Relaxed structures from a DFT study of an O vacancy near the interface of HfO2/SiO2 on Si(001)

They can include metastable forms and reference structures, such as a clean host or a free molecule. Learned potentials proposed many of the starting structures, and made any amorphous part.

A periodic cell (H4Hf33O129Si122), relaxed in r2SCAN:
288
Lattice="10.8885 0 0 0 10.8885 0 1.0762 -0.3654 37.9438" pbc="T T T"
O 2.874 2.703 0.123
O 8.352 8.133 0.19
Si 4.036 3.846 0.27
Si 9.551 9.229 0.269
Si 1.605 1.716 0.412
Si 1.909 7.096 0.367
Si 4.087 9.36 0.384
Si 7.525 1.792 0.544
Si 7.239 6.983 0.472
Si 9.2 3.572 0.587
Si 2.836 0.034 1.603
Si 5.686 2.778 1.635
Si 2.99 5.469 1.646
Si 8.518 0.013 1.672
Si 0.251 8.165 1.652
Si 5.641 8.189 1.703
Si 0.113 2.756 1.843
Si 8.329 5.385 1.778
Si 4.284 1.371 2.958
Si 1.568 4.16 3.047
Si 9.781 6.777 3.029
Si 1.552 9.558 3.042
Si 7.05 9.57 3.007
Si 6.937 4.106 3.138
Si 4.326 6.799 3.073
Si 9.788 1.291 3.179
Si 5.647 0.021 4.361
Si 2.936 2.738 4.355
Si 8.355 2.706 4.425
Si 0.227 5.474 4.445
Si 2.932 8.184 4.383
Si 8.396 8.167 4.365
Si 0.257 -0.033 4.507
Si 5.634 5.47 4.497
Si 1.614 1.387 5.788
Si 6.988 1.361 5.768
Si 4.257 4.081 5.783
Si 9.738 4.082 5.773
Si 1.579 6.843 5.777
Si 7.045 6.835 5.788
Si 4.303 9.541 5.754
Si 9.735 9.497 5.79
Si 2.959 0.018 7.147
Si 8.365 -0.003 7.109
Si 0.219 2.73 7.138
Si 5.641 2.729 7.124
Si 8.39 5.449 7.148
Si 2.918 5.468 7.128
Si 5.666 8.189 7.137
Si 0.21 8.157 7.155
Si 4.319 1.38 8.515
Si 9.721 1.358 8.476
Si 1.567 4.118 8.492
Si 7.001 4.081 8.489
Si 4.297 6.807 8.491
Si 9.744 6.806 8.527
Si 1.575 9.529 8.49
Si 7.032 9.546 8.503
Si 11.061 -0.024 9.828
Si 8.349 2.707 9.848
Si 2.959 2.783 9.835
Si 5.696 0.025 9.865
Si 5.653 5.444 9.859
Si 11.098 5.445 9.882
Si 2.952 8.179 9.854
Si 8.372 8.175 9.876
Si 1.565 1.379 11.074
Si 9.685 4.084 11.195
Si 1.585 6.822 11.218
Si 6.992 6.814 11.224
Si 4.355 9.537 11.197
Si 7.029 1.359 11.287
Si 4.32 4.104 11.273
Si 9.71 9.534 11.268
Si 2.969 0.085 12.406
Si 11.062 2.655 12.433
Si 2.965 5.514 12.605
Si 8.341 5.46 12.581
Si 5.681 8.182 12.632
Si 11.112 8.173 12.585
Si 8.331 -0.04 12.697
Si 5.679 2.728 12.662
Si 1.53 4.04 13.713
Si 1.67 9.607 13.753
Si 4.281 1.311 13.938
Si 9.787 1.324 13.931
Si 9.735 6.813 13.94
Si 7.014 4.119 14.037
Si 4.253 6.919 14.05
Si 7.003 9.482 14.159
Si 2.623 2.517 15.072
Si 10.94 5.18 15.081
Si 0.558 0.184 15.172
Si 8.73 2.965 15.196
Si 3.279 8.773 15.23
Si 5.096 10.399 15.248
Si 5.848 5.766 15.317
Si 8.241 7.846 15.467
O 1.568 1.391 15.618
O 9.847 4.08 15.687
O 7.058 6.765 15.773
H 0.845 5.806 16.162
O 3.05 3.339 16.408
O 8.18 2.184 16.524
H 5.372 -0.056 16.649
O 11.197 10.247 16.572
O 5.101 5.418 16.724
O 2.488 8.652 16.697
O 8.908 8.104 16.954
Si 1.282 9.362 17.545
O 6.473 3.562 17.88
Si 7.853 2.725 18.015
Si 2.585 3.387 17.958
O 10.024 5.918 17.987
O 1.061 3.983 18.082
Si 5.306 4.655 18.125
Si 9.782 7.509 18.198
O 11.222 8.246 18.233
O 9.218 3.478 18.509
O 2.674 1.901 18.564
O 3.821 4.213 18.64
Si 10.495 4.503 18.649
O 1.96 10.264 18.705
O 7.431 1.52 18.98
O 5.941 5.579 19.296
Si 2.065 0.77 19.528
O 8.999 7.747 19.629
O 0.564 1.293 19.893
O 6.66 10.084 19.987
O 10.718 4.761 20.219
Si 7.526 0.558 20.261
O 9.124 0.273 20.435
Si 6.379 5.198 20.811
O 2.931 0.597 20.876
Si 10.385 1.048 21.056
O 7.824 4.542 21.084
Si 9.192 8.002 21.224
Hf 5.992 8.813 21.317
O 5.277 4.165 21.442
O 6.375 6.672 21.511
O 10.362 8.966 21.584
O 7.076 1.22 21.656
O 3.248 5.769 21.667
Hf 9.712 4.479 21.829
O 10.025 2.432 21.899
O 4.139 8.244 21.884
O 9.317 6.593 22.08
O 7.852 8.582 22.052
O 2.843 3.155 22.171
Si 3.882 4.376 22.197
O 1.542 7.707 22.154
O 11.037 0.294 22.338
Si 3.006 7.196 22.373
O 5.386 10.291 22.58
Hf 3.142 1.048 22.79
O 11.285 4.826 23.147
Hf 0.686 9.247 23.125
Hf 7.574 6.649 23.332
O 2.577 9.968 23.288
Hf 6.572 0.862 23.542
O 4.896 1.972 23.585
O 1.584 1.825 23.737
O 6.461 5.022 23.822
O 3.833 4.611 23.855
O 8.852 4.879 23.95
Hf 10.428 1.553 23.96
O 8.402 1.996 24.01
O 3.339 7.218 24.048
O 5.872 7.63 24.038
Hf 4.43 9.206 24.127
Hf 1.837 3.84 24.177
Hf 10.423 6.048 24.73
O 11.456 7.842 24.661
O 10.629 10.616 24.735
O 8.722 7.469 24.783
O 6.208 10.16 24.897
Hf 7.497 3.621 25.013
Hf 5.031 5.937 24.988
O 3.707 0.351 25.057
O 10.993 3.084 25.262
O 6.572 1.685 25.549
O 1.371 5.493 25.467
Hf 4.533 2.215 25.721
O 2.708 3.025 25.905
O 5.581 4.025 25.933
Hf 2.15 7.327 26.012
O 3.708 8.784 26.029
O 6.691 6.286 26.32
O 3.752 6.033 26.515
O 8.59 9.791 26.517
O 9.78 6.007 26.603
Hf 6.805 -0.231 26.763
Hf 8.287 7.606 26.777
Hf 10.51 10.434 26.79
O 1.446 0.789 26.855
O 7.989 3.771 26.906
O 1.273 9.134 26.864
Hf 3.011 10.487 26.901
O 9.916 1.467 27.037
Hf 0.932 2.728 27.163
O 4.679 0.907 27.353
O 6.492 8.823 27.554
Hf 6.498 4.928 27.888
O 9.965 7.968 28.001
O 1.933 6.913 28.071
O 7.256 1.15 28.191
O 10.382 3.928 28.201
O 2.234 3.801 28.33
Hf 8.868 2.509 28.38
O 4.894 3.681 28.454
Hf 3.367 5.483 28.507
O 8.014 6.188 28.541
Hf 9.946 5.871 28.736
O 5.217 6.396 28.85
O 2.767 9.727 28.859
O 10.61 10.351 28.873
Hf 0.827 8.531 28.966
Hf 5.587 1.896 29.203
O 0.916 1.885 29.357
O 7.286 3.484 29.403
Hf 5.768 8.331 29.388
O 5.407 10.493 29.647
O 3.722 1.52 29.908
O 11.05 6.959 30.099
Hf 2.348 2.983 30.216
O 9.266 1.891 30.273
O 2.892 5.12 30.396
O 7.388 8.199 30.364
Hf 3.608 10.366 30.511
Hf 10.89 0.505 30.587
O 9.52 4.672 30.733
O 4.411 8.476 30.884
O 0.923 9.382 30.872
O 5.835 2.526 31.238
Hf 7.91 3.263 31.393
O 1.931 0.881 31.614
O 1.043 3.701 31.668
Si 7.706 8.429 31.931
Si 10.558 4.514 31.951
O 3.49 3.405 32.105
O 7.055 4.943 32.085
Hf 11.161 7.887 32.117
O 2.406 7.208 32.226
O 9.173 7.898 32.222
O 9.871 0.105 32.281
O 7.441 9.982 32.271
Si 4.824 2.614 32.52
Hf 2.485 5.196 32.494
O 7.795 1.724 32.625
O 11.202 5.838 32.595
O 3.218 9.848 32.662
O 6.504 7.614 32.757
Si 8.389 0.259 32.908
O 4.256 1.129 32.885
Si 2.748 0.475 32.985
O 4.745 5.963 33.047
Hf 4.046 7.958 32.966
O 9.749 3.596 33.058
Si 6.404 5.967 33.12
O 5.447 3.314 33.855
O 11.312 8.695 33.913
O 1.95 0.731 34.329
O 2.261 5.355 34.441
O 8.22 0.051 34.528
O 7.311 5.886 34.48
Si 9.992 3.39 34.71
O 3.331 7.724 34.807
O 11.511 2.826 35.042
O 8.781 2.482 35.233
O 3.472 2.55 35.319
O 9.705 4.851 35.314
O 9.519 7.366 35.276
Si 11.058 7.989 35.349
Si 1.96 1.92 35.439
Si 5.103 2.795 35.375
Si 2.179 6.681 35.392
Si 7.794 1.226 35.549
O 6.182 1.565 35.537
Si 8.602 6.047 35.469
O 5.423 3.814 36.61
O 11.083 9.044 36.639
O 1.869 1.244 36.908
O 7.926 6.011 36.947
O 2.451 6.114 36.907
O 8.158 0.768 37.046
H 5.792 9.576 37.111
H 10.78 3.619 37.206
O 4.079 7.857 37.854

A periodic cell (H4Hf33O129Si122, charge +1, net moment 1 μB), relaxed in r2SCAN:
288
Lattice="10.8885 0 0 0 10.8885 0 1.0762 -0.3654 37.9438" pbc="T T T"
O 2.871 2.709 0.149
O 8.354 8.135 0.212
Si 4.036 3.849 0.258
Si 9.555 9.227 0.254
Si 1.601 1.717 0.403
Si 1.91 7.097 0.35
Si 4.092 9.364 0.372
Si 7.528 1.792 0.528
Si 7.24 6.981 0.461
Si 9.205 3.575 0.575
Si 2.839 0.036 1.602
Si 5.69 2.779 1.634
Si 2.99 5.473 1.647
Si 8.52 0.014 1.671
Si 0.254 8.165 1.656
Si 5.643 8.191 1.7
Si 0.11 2.758 1.844
Si 8.332 5.383 1.778
Si 4.286 1.373 2.95
Si 1.568 4.16 3.039
Si 9.783 6.777 3.021
Si 1.553 9.561 3.036
Si 7.052 9.57 2.999
Si 6.937 4.107 3.133
Si 4.325 6.803 3.066
Si 9.787 1.292 3.175
Si 5.649 0.023 4.361
Si 2.938 2.739 4.357
Si 8.355 2.708 4.43
Si 0.227 5.473 4.447
Si 2.932 8.187 4.387
Si 8.397 8.168 4.367
Si 0.256 -0.032 4.509
Si 5.633 5.471 4.496
Si 1.613 1.387 5.785
Si 6.989 1.361 5.767
Si 4.258 4.082 5.78
Si 9.739 4.084 5.772
Si 1.579 6.842 5.774
Si 7.044 6.834 5.784
Si 4.305 9.544 5.75
Si 9.736 9.497 5.788
Si 8.365 -0.003 7.115
Si 0.219 2.73 7.143
Si 5.641 2.73 7.129
Si 2.919 5.467 7.134
Si 5.667 8.19 7.141
Si 2.96 0.019 7.151
Si 8.389 5.45 7.153
Si 0.21 8.157 7.159
Si 4.318 1.381 8.516
Si 9.72 1.358 8.476
Si 1.567 4.118 8.494
Si 7.001 4.082 8.49
Si 4.298 6.808 8.49
Si 9.742 6.807 8.527
Si 1.576 9.529 8.489
Si 7.032 9.545 8.504
Si 11.061 -0.025 9.835
Si 2.959 2.783 9.843
Si 5.695 0.026 9.873
Si 8.349 2.706 9.858
Si 5.652 5.444 9.868
Si 11.097 5.446 9.888
Si 2.952 8.18 9.861
Si 8.371 8.175 9.884
Si 1.566 1.376 11.076
Si 9.685 4.085 11.198
Si 1.585 6.822 11.219
Si 6.992 6.814 11.229
Si 4.356 9.534 11.199
Si 7.027 1.358 11.291
Si 4.32 4.103 11.278
Si 9.709 9.534 11.271
Si 2.969 0.084 12.419
Si 11.063 2.654 12.444
Si 2.964 5.515 12.613
Si 8.341 5.457 12.594
Si 5.682 8.182 12.644
Si 11.111 8.171 12.593
Si 8.33 -0.042 12.706
Si 5.679 2.727 12.673
Si 1.529 4.043 13.717
Si 1.67 9.602 13.756
Si 4.281 1.31 13.947
Si 9.787 1.32 13.932
Si 9.736 6.812 13.946
Si 7.013 4.117 14.044
Si 4.25 6.921 14.053
Si 7.002 9.482 14.167
Si 2.621 2.522 15.085
Si 10.943 5.181 15.095
Si 0.557 0.179 15.184
Si 8.73 2.958 15.212
Si 3.276 8.773 15.245
Si 5.843 5.766 15.332
Si 5.098 10.403 15.263
Si 8.244 7.845 15.482
O 1.564 1.391 15.611
O 9.849 4.076 15.68
O 7.059 6.763 15.764
H 0.851 5.808 16.171
O 3.045 3.344 16.413
O 8.181 2.175 16.529
O 11.198 10.238 16.573
H 5.381 -0.052 16.66
O 5.09 5.426 16.73
O 2.484 8.647 16.701
O 8.911 8.103 16.959
Si 1.28 9.358 17.561
O 6.473 3.569 17.851
Si 7.847 2.726 18.023
Si 2.581 3.387 17.971
O 10.022 5.914 17.978
O 1.058 3.984 18.079
Si 5.307 4.655 18.133
Si 9.781 7.502 18.21
O 11.221 8.24 18.236
O 9.216 3.478 18.502
O 2.671 1.896 18.558
O 3.822 4.212 18.642
Si 10.492 4.503 18.658
O 1.962 10.266 18.704
O 7.409 1.529 18.985
O 5.948 5.575 19.295
Si 2.066 0.771 19.537
O 8.993 7.741 19.63
O 0.565 1.294 19.892
O 6.657 10.084 19.983
O 10.716 4.766 20.222
Si 7.522 0.557 20.264
O 9.123 0.281 20.415
Si 6.383 5.199 20.816
O 2.935 0.597 20.877
Si 10.38 1.05 21.053
O 7.827 4.539 21.076
Si 9.191 8.004 21.228
Hf 5.99 8.818 21.324
O 5.278 4.167 21.438
O 6.38 6.676 21.507
O 10.367 8.966 21.567
O 7.08 1.216 21.659
O 3.248 5.768 21.663
Hf 9.71 4.479 21.838
O 10.022 2.434 21.893
O 4.138 8.243 21.873
O 9.315 6.595 22.08
O 1.542 7.706 22.148
O 7.854 8.589 22.054
O 2.846 3.153 22.168
Si 3.883 4.376 22.197
O 11.025 0.292 22.335
Si 3.006 7.196 22.368
O 5.379 10.296 22.581
Hf 3.146 1.048 22.797
O 11.287 4.828 23.144
Hf 0.685 9.245 23.119
Hf 7.574 6.655 23.336
O 2.574 9.968 23.285
Hf 6.572 0.862 23.547
O 4.899 1.976 23.587
O 1.581 1.825 23.732
O 6.462 5.025 23.818
O 3.833 4.612 23.853
O 8.853 4.88 23.945
Hf 10.427 1.552 23.959
O 8.401 1.999 24.008
O 3.34 7.22 24.043
O 5.871 7.634 24.032
Hf 4.427 9.208 24.128
Hf 1.837 3.84 24.175
Hf 10.424 6.048 24.73
O 11.457 7.841 24.655
O 10.629 10.615 24.732
O 8.725 7.471 24.783
O 6.206 10.161 24.897
Hf 7.496 3.622 25.012
Hf 5.03 5.94 24.984
O 3.705 0.353 25.051
O 10.992 3.087 25.258
O 1.372 5.493 25.465
O 6.573 1.686 25.55
Hf 4.534 2.218 25.723
O 2.707 3.025 25.902
O 5.58 4.027 25.93
Hf 2.149 7.328 26.008
O 3.708 8.785 26.028
O 6.691 6.286 26.316
O 3.752 6.035 26.512
O 8.589 9.791 26.515
O 9.78 6.005 26.602
Hf 6.804 -0.233 26.763
Hf 8.286 7.606 26.776
Hf 10.508 10.434 26.786
O 1.444 0.79 26.853
O 7.988 3.77 26.905
O 1.271 9.134 26.86
Hf 3.009 10.489 26.897
O 9.915 1.468 27.032
Hf 0.93 2.729 27.157
O 4.677 0.906 27.352
O 6.494 8.819 27.552
Hf 6.497 4.929 27.884
O 9.965 7.965 28
O 1.929 6.911 28.067
O 7.255 1.147 28.191
O 10.38 3.927 28.202
O 2.232 3.799 28.329
Hf 8.866 2.508 28.375
O 4.892 3.677 28.448
Hf 3.364 5.483 28.501
O 8.013 6.186 28.539
Hf 9.945 5.87 28.731
O 5.215 6.393 28.848
O 2.765 9.724 28.853
O 10.608 10.35 28.87
Hf 0.827 8.531 28.96
Hf 5.585 1.895 29.197
O 0.914 1.883 29.357
O 7.283 3.482 29.4
Hf 5.769 8.328 29.384
O 5.403 10.485 29.641
O 3.722 1.517 29.911
O 11.048 6.96 30.1
Hf 2.348 2.98 30.211
O 9.261 1.89 30.273
O 2.892 5.121 30.394
O 7.388 8.199 30.363
Hf 3.605 10.362 30.504
Hf 10.888 0.504 30.582
O 9.518 4.668 30.736
O 4.411 8.472 30.884
O 0.926 9.382 30.869
O 5.837 2.519 31.237
Hf 7.909 3.259 31.386
O 1.93 0.88 31.616
O 1.045 3.702 31.666
Si 10.56 4.514 31.949
Si 7.705 8.431 31.928
O 3.492 3.405 32.102
O 7.058 4.939 32.086
Hf 11.158 7.885 32.104
O 2.404 7.209 32.229
O 9.171 7.9 32.227
O 9.872 0.104 32.281
O 7.438 9.983 32.271
Si 4.824 2.612 32.514
Hf 2.485 5.195 32.481
O 7.799 1.728 32.636
O 11.202 5.838 32.596
O 3.222 9.848 32.663
O 6.504 7.615 32.757
Si 8.39 0.259 32.903
O 4.254 1.135 32.9
Si 2.749 0.474 32.982
O 4.745 5.963 33.044
Hf 4.048 7.958 32.954
O 9.756 3.594 33.063
Si 6.403 5.967 33.113
O 5.446 3.316 33.852
O 11.31 8.697 33.908
O 1.951 0.73 34.33
O 2.266 5.345 34.44
O 8.224 0.048 34.527
O 7.309 5.887 34.48
Si 9.995 3.39 34.706
O 3.336 7.723 34.81
O 11.511 2.827 35.057
O 8.789 2.482 35.248
O 3.474 2.548 35.337
O 9.705 4.848 35.322
O 9.52 7.366 35.288
Si 11.062 7.982 35.333
Si 1.961 1.92 35.432
Si 5.104 2.794 35.364
Si 2.184 6.677 35.373
Si 7.796 1.226 35.539
O 6.186 1.569 35.544
Si 8.602 6.045 35.459
O 5.421 3.812 36.609
O 11.09 9.037 36.637
O 1.868 1.244 36.91
O 7.927 6.011 36.945
O 2.446 6.115 36.903
O 8.154 0.762 37.044
H 5.796 9.58 37.101
H 10.797 3.637 37.205
O 4.084 7.858 37.86

A periodic cell (H4Hf33O129Si122, charge +2), relaxed in r2SCAN:
288
Lattice="10.8885 0 0 0 10.8885 0 1.0762 -0.3654 37.9438" pbc="T T T"
O 2.942 2.616 0.135
Si 2.245 6.996 0.166
O 8.493 8.128 0.155
Si 4.136 3.728 0.281
Si 9.661 9.236 0.402
Si 4.293 9.375 0.406
Si 1.706 1.603 0.48
Si 7.38 6.973 0.518
Si 7.643 1.713 0.594
Si 9.318 3.484 0.641
Si 0.462 8.029 1.488
Si 5.799 2.7 1.649
Si 3.148 5.406 1.627
Si 2.977 10.852 1.644
Si 5.782 8.16 1.745
Si 8.458 5.333 1.78
Si 8.622 10.865 1.782
Si 0.234 2.688 1.891
Si 4.406 1.314 2.993
Si 1.697 4.12 3.044
Si 9.947 6.728 2.975
Si 1.683 9.436 2.998
Si 7.052 4.053 3.136
Si 4.46 6.739 3.078
Si 7.169 9.514 3.078
Si 9.919 1.245 3.248
Si 5.758 -0.027 4.403
Si 3.057 2.695 4.363
Si 8.465 2.664 4.449
Si 0.353 5.431 4.437
Si 3.054 8.111 4.384
Si 8.555 8.103 4.362
Si 5.758 5.411 4.504
Si 0.393 10.751 4.494
Si 1.732 1.319 5.772
Si 7.1 1.32 5.792
Si 4.371 4.035 5.793
Si 9.854 4.046 5.773
Si 1.694 6.79 5.785
Si 7.177 6.779 5.781
Si 9.859 9.439 5.802
Si 4.407 9.483 5.765
Si 8.481 -0.052 7.113
Si 0.33 2.671 7.121
Si 5.747 2.686 7.137
Si 3.029 5.418 7.135
Si 5.786 8.135 7.13
Si 3.069 -0.032 7.152
Si 8.504 5.402 7.155
Si 0.326 8.104 7.166
Si 4.42 1.337 8.519
Si 9.827 1.317 8.475
Si 7.105 4.042 8.493
Si 1.669 4.065 8.485
Si 4.406 6.764 8.489
Si 9.848 6.763 8.533
Si 1.678 9.488 8.495
Si 7.137 9.502 8.499
Si 11.162 -0.065 9.83
Si 3.056 2.739 9.836
Si 8.448 2.665 9.845
Si 3.055 8.14 9.85
Si 5.797 -0.016 9.86
Si 0.31 5.396 9.876
Si 5.753 5.403 9.861
Si 8.472 8.136 9.876
Si 1.658 1.342 11.076
Si 9.774 4.05 11.188
Si 1.678 6.783 11.207
Si 7.083 6.783 11.22
Si 4.446 9.507 11.19
Si 7.121 1.322 11.281
Si 4.412 4.066 11.271
Si 9.802 9.499 11.268
Si 3.062 0.053 12.408
Si 11.143 2.62 12.424
Si 8.431 5.431 12.573
Si 3.052 5.479 12.597
Si 11.202 8.133 12.578
Si 5.763 8.153 12.62
Si 8.417 -0.074 12.692
Si 5.769 2.691 12.657
Si 1.602 4.014 13.697
Si 1.75 9.577 13.745
Si 4.365 1.287 13.944
Si 9.86 1.302 13.923
Si 9.814 6.788 13.939
Si 7.092 4.099 14.023
Si 4.325 6.903 14.033
Si 7.072 9.457 14.145
Si 2.688 2.492 15.055
Si 11.018 5.153 15.075
Si 0.629 0.159 15.151
Si 8.804 2.95 15.183
Si 3.349 8.75 15.234
Si 5.916 5.752 15.291
Si 5.172 10.371 15.251
Si 8.299 7.828 15.447
O 1.647 1.355 15.611
O 9.929 4.051 15.695
O 7.132 6.734 15.773
H 0.926 5.773 16.158
O 3.074 3.341 16.392
O 8.226 2.184 16.512
O 11.249 10.22 16.549
H 5.462 -0.094 16.652
O 5.13 5.417 16.687
O 2.552 8.635 16.705
O 8.95 8.124 16.939
Si 1.328 9.342 17.526
Si 2.599 3.395 17.932
O 6.49 3.57 17.861
Si 7.87 2.735 17.984
O 10.038 5.925 17.959
O 1.076 3.987 18.088
Si 5.315 4.656 18.084
Si 9.817 7.517 18.172
O 11.264 8.236 18.233
O 2.681 1.91 18.545
O 9.22 3.491 18.521
O 3.834 4.221 18.619
Si 10.504 4.513 18.618
O 1.976 10.259 18.7
O 7.439 1.535 18.956
O 5.929 5.582 19.272
Si 2.047 0.782 19.484
O 9.028 7.752 19.613
O 11.423 1.306 19.833
O 6.631 10.116 19.967
Si 7.5 0.588 20.238
O 10.699 4.793 20.2
O 9.092 0.293 20.461
Si 6.303 5.212 20.794
O 2.886 0.636 20.861
Si 10.373 1.081 21.009
O 7.755 4.6 21.136
Si 9.156 8.025 21.202
Hf 5.931 8.831 21.254
O 5.198 4.184 21.432
O 6.259 6.686 21.501
O 7.022 1.264 21.625
O 10.267 9.037 21.623
O 3.18 5.812 21.672
Hf 9.671 4.521 21.777
O 9.989 2.464 21.864
O 4.076 8.293 21.917
O 7.777 8.564 21.995
O 9.295 6.628 22.087
O 2.737 3.21 22.159
Si 3.803 4.407 22.18
O 1.47 7.756 22.15
O 11.076 0.367 22.297
Si 2.933 7.239 22.368
O 5.39 10.285 22.558
Hf 3.023 1.107 22.757
O 11.21 4.881 23.141
Hf 11.518 9.31 23.107
Hf 7.496 6.656 23.27
O 2.531 10.017 23.284
Hf 6.497 0.911 23.49
O 4.803 1.991 23.534
O 1.508 1.907 23.77
O 6.379 5.047 23.829
Hf 10.357 1.628 23.891
O 3.764 4.625 23.853
O 8.775 4.928 23.95
O 8.328 2.055 23.989
O 5.804 7.651 24.035
O 3.257 7.247 24.052
Hf 4.377 9.232 24.08
Hf 1.757 3.909 24.177
O 10.539 -0.193 24.692
Hf 10.342 6.119 24.679
O 8.627 7.523 24.733
O 11.377 7.916 24.658
O 6.096 10.223 24.902
Hf 7.439 3.672 25.005
Hf 4.947 5.984 24.967
O 3.591 0.441 25.058
O 10.88 3.149 25.252
O 6.482 1.75 25.516
O 1.27 5.563 25.469
Hf 4.435 2.287 25.654
O 2.613 3.104 25.928
O 5.508 4.09 25.95
Hf 2.058 7.402 25.998
O 3.613 8.857 26.007
O 6.59 6.374 26.319
O 3.665 6.101 26.519
O 8.515 9.871 26.466
O 9.671 6.082 26.571
Hf 6.737 -0.14 26.726
Hf 8.192 7.687 26.701
Hf 10.43 10.534 26.736
O 1.339 0.869 26.821
O 7.893 3.846 26.925
O 1.176 9.208 26.862
Hf 2.918 10.57 26.852
O 9.804 1.554 27.061
Hf 0.805 2.799 27.13
O 4.578 1.009 27.329
O 6.471 8.901 27.56
Hf 6.391 5.002 27.849
O 9.868 8.019 27.993
O 1.808 6.972 28.081
O 7.141 1.25 28.169
O 2.078 3.896 28.341
O 10.251 4.024 28.267
Hf 8.754 2.592 28.406
O 4.756 3.796 28.44
Hf 3.27 5.544 28.47
O 7.893 6.278 28.543
Hf 9.821 5.972 28.66
O 10.492 10.396 28.829
O 5.116 6.482 28.854
O 2.641 9.814 28.861
Hf 11.598 8.599 28.951
Hf 5.458 2 29.124
O 11.638 1.925 29.291
O 7.128 3.548 29.427
Hf 5.781 8.354 29.362
O 5.349 10.553 29.593
O 3.568 1.581 29.829
Hf 2.161 3 30.16
O 10.879 6.998 30.154
O 9.11 1.941 30.298
O 2.834 5.197 30.407
Hf 3.572 10.49 30.416
Hf 10.682 0.551 30.534
O 7.283 8.204 30.53
O 4.381 8.552 30.827
O 11.595 9.396 30.875
O 9.182 4.691 31.018
O 5.635 2.525 31.199
Hf 7.635 3.29 31.441
O 11.687 3.797 31.518
O 1.645 1.004 31.603
O 3.282 3.413 32.079
Si 10.338 4.503 32.097
Hf 10.965 7.899 32.071
Si 7.511 8.369 32.115
O 9.635 -0.037 32.158
O 2.271 7.256 32.203
Hf 2.19 5.22 32.315
O 6.682 4.835 32.373
O 9.018 7.927 32.441
Si 4.613 2.599 32.478
O 2.924 9.886 32.515
O 7.666 1.697 32.632
O 7.191 9.899 32.551
O 4.036 1.078 32.695
O 11.056 5.847 32.699
Hf 3.865 8.2 32.764
Si 8.245 0.228 32.927
Si 2.5 0.529 32.903
O 6.305 7.438 32.88
O 9.83 3.541 33.301
Si 6.558 5.898 33.569
O 5.319 3.11 33.833
O 11.408 8.775 33.955
O 2.962 5.315 34.098
O 1.867 0.644 34.347
O 7.974 5.875 34.321
O 8.415 0.106 34.556
O 5.405 5.77 34.697
O 3.803 7.752 34.664
Si 10.133 3.372 34.919
Si 3.867 6.189 35.115
O 11.637 2.762 35.18
O 3.531 2.321 35.38
O 8.853 2.547 35.438
Si 5.147 2.632 35.387
O 9.69 7.431 35.414
Si 10.758 8.566 35.351
O 6.302 1.473 35.527
Si 2.015 1.761 35.54
O 10.059 4.868 35.542
Si 7.918 1.218 35.632
Si 8.914 6.01 35.603
O 5.485 3.668 36.598
O 3.254 5.94 36.594
O 11.136 9.276 36.705
O 1.944 1.046 36.98
O 8.058 6.022 36.958
O 8.29 0.663 37.088
H 6.036 9.634 37.175
H 10.938 3.479 37.267
O 4.334 7.864 37.775
